Relaxed point defects in Al2O3 (R-3c)

Each is one defect in a periodic cell, named by the atoms that it adds and removes. Nearby atoms may have rearranged, and its site needn't be the most stable one. Unless it was free, the lattice is the bulk crystal's, which may come from another functional.

One interstitial Cu atom (Al32CuO48, charge +2, atomic moments summing to 1 μB), loosely relaxed in r2SCAN:
81
Lattice="-4.7591 -8.2431 0 -9.5183 0 0 -4.7591 -2.7477 -8.6635" pbc="T T T"
Al -9.52 -8.265 -8.438
Al -11.906 -4.118 -8.436
Al -7.128 -4.115 -8.441
Al -14.276 -8.243 -8.278
O -8.75 -6.767 -7.659
O -8.594 -9.618 -7.575
O -11.16 -8.357 -7.575
O -10.985 -5.524 -7.643
O -6.221 -5.485 -7.576
O -13.539 -4.236 -7.576
O -8.805 -4.214 -7.642
O -11.164 -2.659 -7.557
O -6.417 -2.641 -7.58
O -13.344 -9.62 -7.546
O -15.929 -8.375 -7.542
O -13.555 -6.746 -7.548
Al -11.91 -6.882 -6.754
Al -7.119 -6.877 -6.758
Al -4.759 -2.753 -6.754
Al -9.508 -2.743 -6.745
Al -9.504 -5.524 -6.573
Al -11.899 -9.629 -6.253
Al -14.269 -5.491 -6.253
Al -16.663 -9.618 -6.247
O -10.404 -6.897 -5.476
O -7.855 -5.561 -5.477
O -15.007 -9.757 -5.401
O -10.261 -9.759 -5.419
O -12.623 -8.135 -5.41
O -7.873 -8.11 -5.404
O -15.197 -6.872 -5.416
O -12.602 -5.617 -5.402
O -10.258 -4.095 -5.415
O -5.46 -4.012 -5.414
O -8.08 -2.769 -5.395
O -12.824 -2.735 -5.41
Al -9.527 -8.317 -4.607
Al -14.277 -8.248 -4.571
Al -11.966 -4.1 -4.567
Al -7.075 -4.089 -4.584
Cu -9.516 -5.496 -4.331
Al -11.96 -6.905 -4.079
Al -7.069 -6.894 -4.096
Al -9.508 -2.676 -4.055
Al -4.758 -2.745 -4.091
O -6.211 -8.258 -3.252
O -10.956 -8.225 -3.267
O -6.433 -5.377 -3.26
O -11.162 -2.884 -3.259
O -6.413 -2.859 -3.254
O -4.029 -1.237 -3.262
O -13.575 -6.981 -3.249
O -8.778 -6.899 -3.248
O -11.179 -5.433 -3.186
O -8.632 -4.096 -3.186
O -3.838 -4.122 -3.246
O -8.774 -1.234 -3.243
Al -4.766 -5.503 -2.409
Al -7.137 -1.365 -2.41
Al -2.372 -1.375 -2.415
Al -9.535 -5.471 -2.09
Al -9.528 -8.251 -1.918
Al -14.276 -8.241 -1.909
Al -11.917 -4.116 -1.905
Al -7.127 -4.112 -1.909
O -12.619 -8.353 -1.083
O -7.871 -8.335 -1.105
O -5.497 -6.758 -1.087
O -12.815 -5.509 -1.086
O -5.481 -4.248 -1.115
O -7.876 -2.637 -1.088
O -3.107 -2.619 -1.121
O -10.442 -1.376 -1.088
O -5.692 -1.374 -1.117
O -10.231 -6.78 -1.02
O -8.052 -5.47 -1.021
O -10.287 -4.227 -1.004
Al -4.76 -2.751 -0.385
Al -11.909 -6.879 -0.222
Al -7.13 -6.876 -0.227
Al -9.516 -2.729 -0.225

One interstitial Cu atom (Al76CuO114, charge +1), loosely relaxed in r2SCAN:
191
Lattice="7.1387 9.6169 4.3317 11.8978 -1.3738 -4.3317 -4.7591 10.9908 -4.3317" pbc="T T T"
O 7.869 8.13 -7.58
O 5.488 9.716 -7.58
O 8.074 10.976 -7.578
Al 7.142 9.61 -6.734
Al 7.134 6.875 -6.262
Al 9.523 10.992 -6.256
Al 4.764 10.966 -6.242
O 8.727 4.261 -5.488
O 6.203 5.508 -5.418
O 10.963 5.488 -5.409
O 4.027 6.759 -5.414
O 8.789 6.768 -5.414
O 1.65 8.355 -5.415
O 6.408 8.355 -5.415
O 11.167 8.353 -5.415
O 3.835 9.612 -5.414
O 8.595 9.622 -5.415
O 1.653 10.88 -5.419
O 6.413 10.875 -5.401
O 11.168 10.878 -5.416
O 4.039 12.455 -5.36
O 8.784 12.478 -5.421
O 10.972 13.739 -5.416
O 6.221 13.756 -5.362
O 8.791 15.002 -5.414
Al 7.092 4.143 -4.578
Al 11.95 4.155 -4.579
Al 0.002 8.246 -4.574
Al 4.758 8.24 -4.571
Al 9.517 8.262 -4.574
Al 2.366 12.355 -4.556
Al 7.15 12.358 -4.557
Al 11.891 12.365 -4.575
Al 9.52 16.487 -4.571
Cu 9.576 2.775 -4.331
Al 11.949 1.347 -4.088
Al 4.745 5.503 -4.09
Al 9.514 5.554 -4.084
Al -2.38 9.619 -4.093
Al 2.376 9.612 -4.09
Al 7.138 9.612 -4.088
Al 11.894 9.616 -4.093
Al 9.521 13.739 -4.09
Al 11.897 17.843 -4.09
Al 4.758 13.738 -3.977
O 8.072 0.005 -3.253
O 12.612 2.867 -3.255
O 7.866 5.372 -3.254
O 5.486 9.501 -3.251
O 10.246 9.509 -3.25
O -1.649 11.101 -3.25
O 12.62 11.101 -3.251
O -1.655 13.629 -3.25
O 15.001 15.227 -3.263
O 8.064 16.488 -3.25
O 10.302 1.226 -3.181
O 7.818 2.826 -3.185
O 5.672 4.127 -3.249
O 10.436 4.2 -3.167
O 3.105 5.386 -3.25
O 12.638 5.39 -3.249
O 0.725 6.978 -3.243
O 5.488 6.979 -3.249
O 10.253 7.002 -3.245
O -1.458 8.245 -3.249
O 3.302 8.242 -3.249
O 8.06 8.241 -3.25
O 12.819 8.246 -3.249
O 0.727 9.503 -3.248
O 3.101 11.094 -3.246
O 7.871 11.099 -3.249
O 0.915 12.363 -3.249
O 5.686 12.355 -3.227
O 10.441 12.365 -3.249
O 3.096 13.625 -3.227
O 7.875 13.625 -3.247
O 12.627 13.625 -3.245
O 5.492 15.234 -3.228
O 10.245 15.225 -3.25
O 12.819 16.481 -3.249
O 10.247 17.749 -3.249
Al 4.753 2.746 -2.402
Al 14.277 2.749 -2.406
Al -2.387 6.889 -2.422
Al 2.381 6.874 -2.409
Al 7.136 6.871 -2.405
Al 11.902 6.877 -2.401
Al -0.004 10.987 -2.407
Al 4.754 10.974 -2.409
Al 9.522 10.991 -2.407
Al 14.256 10.973 -2.421
Al 2.367 15.124 -2.409
Al 7.153 15.117 -2.408
Al 11.891 15.111 -2.409
Al 9.517 19.232 -2.406
Al 9.506 2.744 -2.152
Al 4.757 -0.006 -1.924
Al 2.388 4.121 -1.932
Al 7.115 4.128 -1.911
Al 11.91 4.138 -1.909
Al -0.001 8.244 -1.927
Al 4.761 8.239 -1.926
Al 9.514 8.248 -1.923
Al 14.275 8.236 -1.93
Al 2.363 12.36 -1.923
Al 7.15 12.353 -1.924
Al 11.895 12.364 -1.927
Al -0.006 16.487 -1.925
Al 4.762 16.502 -1.923
Al 9.52 16.489 -1.926
O -0.661 4.046 -1.162
O 4.036 1.483 -1.083
O 1.47 2.74 -1.084
O 6.212 2.745 -1.071
O 4.032 4.011 -1.084
O 1.673 5.612 -1.087
O 6.406 5.61 -1.082
O 11.17 5.614 -1.068
O 15.928 5.605 -1.082
O 3.84 6.872 -1.082
O 8.596 6.866 -1.088
O 13.356 6.868 -1.084
O 1.648 8.13 -1.082
O 6.411 8.131 -1.084
O 11.165 8.13 -1.083
O 15.923 8.115 -1.086
O 4.028 9.723 -1.084
O 8.79 9.729 -1.083
O 13.54 9.723 -1.084
O 15.736 10.934 -1.147
O 1.452 10.989 -1.082
O 6.219 10.982 -1.086
O 10.977 10.99 -1.083
O 4.024 12.243 -1.105
O 13.557 12.246 -1.08
O 8.792 12.251 -1.082
O 11.17 13.849 -1.083
O 1.64 13.852 -1.087
O 6.42 13.85 -1.105
O 3.829 15.121 -1.105
O 8.6 15.114 -1.084
O 1.645 16.379 -1.084
O 6.414 16.381 -1.085
O 4.03 17.976 -1.081
O 6.215 19.233 -1.083
O 8.764 4.008 -1.027
Al 4.758 13.738 -0.354
Al 2.396 1.364 -0.243
Al 4.757 5.497 -0.24
Al 9.516 5.51 -0.225
Al 2.374 9.615 -0.244
Al 7.141 9.613 -0.242
Al 11.884 9.609 -0.242
Al 16.66 9.567 -0.245
Al 9.522 13.737 -0.245
Al 2.378 17.865 -0.244
Al 4.754 2.75 0.244
Al 2.397 6.879 0.242
Al 7.136 6.874 0.242
Al 11.901 6.872 0.245
Al 4.759 10.976 0.224
Al 9.52 10.989 0.238
Al 14.237 10.963 0.244
Al 2.364 15.119 0.224
Al 7.148 15.119 0.225
O 5.506 12.477 1.029
O 3.286 13.717 1.025
O 5.472 15.016 1.029
O 5.484 4.236 1.081
O 3.299 5.496 1.083
O 8.056 5.505 1.086
O 5.487 6.757 1.083
O 10.247 6.763 1.084
O 3.113 8.358 1.083
O 7.866 8.357 1.083
O 12.629 8.355 1.082
O 5.681 9.621 1.088
O 10.438 9.616 1.082
O 3.107 10.875 1.07
O 7.87 10.877 1.081
O 12.61 10.875 1.086
O 10.246 12.474 1.083
O 8.067 13.74 1.068
Al 4.763 8.24 1.924
Al 9.516 8.248 1.925
Al 7.16 12.36 1.907
Al 4.746 13.733 2.152
Al 7.14 9.617 2.405
O 6.216 8.246 3.249
O 8.788 9.507 3.249
O 6.411 11.117 3.253
